Relaxed crystal structures

Dy3CrS6 (Pnnm), relaxed in HSE06:
{"group": "Pnnm", "cell": {"a": 13.264, "b": 15.913, "c": 3.757}, "sites": [["Dy", "4g", 0.2439, 0.0991, 0], ["Dy", "4g", 0.3177, 0.8525, 0], ["Dy", "4g", 0.4514, 0.2791, 0], ["Cr", "2a", 0, 0, 0], ["Cr", "2c", 0, 0.5, 0], ["S", "4g", 0.1049, 0.2467, 0], ["S", "4g", 0.1193, 0.8913, 0], ["S", "4g", 0.1804, 0.4802, 0], ["S", "4g", 0.1878, 0.7107, 0], ["S", "4g", 0.4171, 0.5754, 0], ["S", "4g", 0.4788, 0.0977, 0]]}

ScVO3 (Ibca), relaxed in HSE06:
{"group": "Ibca", "cell": {"a": 9.557, "b": 9.679, "c": 9.564}, "sites": [["V", "8b", 0.25, 0.25, 0.25], ["V", "8c", 0.4659, 0, 0.25], ["Sc", "8d", 0.25, 0.4659, 0], ["Sc", "8e", 0, 0.25, 0.462], ["O", "16f", 0.3953, 0.1476, 0.3789], ["O", "16f", 0.3807, 0.3895, 0.1614], ["O", "16f", 0.1587, 0.3782, 0.3848]]}

KEu2Cl7 (P21/c), relaxed in HSE06:
{"group": "P2_1/c", "cell": {"a": 7.032, "b": 12.794, "c": 13.584, "beta": 85.69}, "sites": [["K", "4e", 0.3035, 0.2297, 0.4811], ["Eu", "4e", 0.2111, 0.6571, 0.7556], ["Eu", "4e", 0.2882, 0.5399, 0.2565], ["Cl", "4e", 0.015, 0.6745, 0.3366], ["Cl", "4e", 0.0757, 0.0626, 0.6258], ["Cl", "4e", 0.051, 0.0933, 0.87], ["Cl", "4e", 0.2581, 0.6904, 0.1109], ["Cl", "4e", 0.4093, 0.5206, 0.8691], ["Cl", "4e", 0.4709, 0.5615, 0.6249], ["Cl", "4e", 0.4901, 0.7114, 0.3189]]}

Al2VO5 (Cmcm), relaxed in HSE06:
{"group": "Cmcm", "cell": {"a": 3.536, "b": 9.315, "c": 9.698}, "sites": [["Al", "8f", 0, 0.1413, 0.0547], ["V", "4c", 0, 0.8224, 0.25], ["O", "4c", 0, 0.2501, 0.25], ["O", "8f", 0, 0.0449, 0.6161], ["O", "8f", 0, 0.3113, 0.57]]}

Co2Te3O8 (C2/c), relaxed in HSE06:
{"group": "C2/c", "cell": {"a": 12.854, "b": 5.213, "c": 11.662, "beta": 99.05}, "sites": [["Co", "8f", 0.2278, 0.2022, 0.3498], ["Te", "4e", 0, 0.8579, 0.25], ["Te", "8f", 0.1376, 0.1933, 0.056], ["O", "8f", 0.0793, 0.0791, 0.3554], ["O", "8f", 0.1134, 0.1131, 0.6411], ["O", "8f", 0.1986, 0.3718, 0.1896], ["O", "8f", 0.2395, 0.4898, 0.9698]]}

ScCrO3 (Pnma), relaxed in HSE06:
{"group": "Pnma", "cell": {"a": 5.336, "b": 7.396, "c": 5.02}, "sites": [["Sc", "4c", 0.0704, 0.25, 0.4751], ["Cr", "4a", 0, 0, 0], ["O", "4c", 0.4394, 0.25, 0.6377], ["O", "8d", 0.1917, 0.5702, 0.686]]}

Ca3Tc2O7 (Cmc21), relaxed in HSE06:
{"group": "Cmc2_1", "cell": {"a": 19.554, "b": 5.431, "c": 5.54}, "sites": [["Ca", "4a", 0, 0.2396, 0], ["Ca", "8b", 0.1893, 0.2403, 0.0994], ["Tc", "8b", 0.0996, 0.2519, 0.5504], ["O", "4a", 0, 0.3376, 0.577], ["O", "8b", 0.0818, 0.0466, 0.2551], ["O", "8b", 0.1168, 0.4545, 0.8428], ["O", "8b", 0.1989, 0.1762, 0.5243]]}

Ca3Ti2O7 (Cmc21), relaxed in HSE06:
{"group": "Cmc2_1", "cell": {"a": 19.338, "b": 5.402, "c": 5.444}, "sites": [["Ca", "4a", 0, 0.2468, 0], ["Ca", "8b", 0.1875, 0.2408, 0.0728], ["Ti", "8b", 0.0997, 0.2496, 0.5421], ["O", "4a", 0, 0.3196, 0.548], ["O", "8b", 0.0847, 0.0371, 0.2428], ["O", "8b", 0.112, 0.4612, 0.8195], ["O", "8b", 0.1972, 0.187, 0.5136]]}
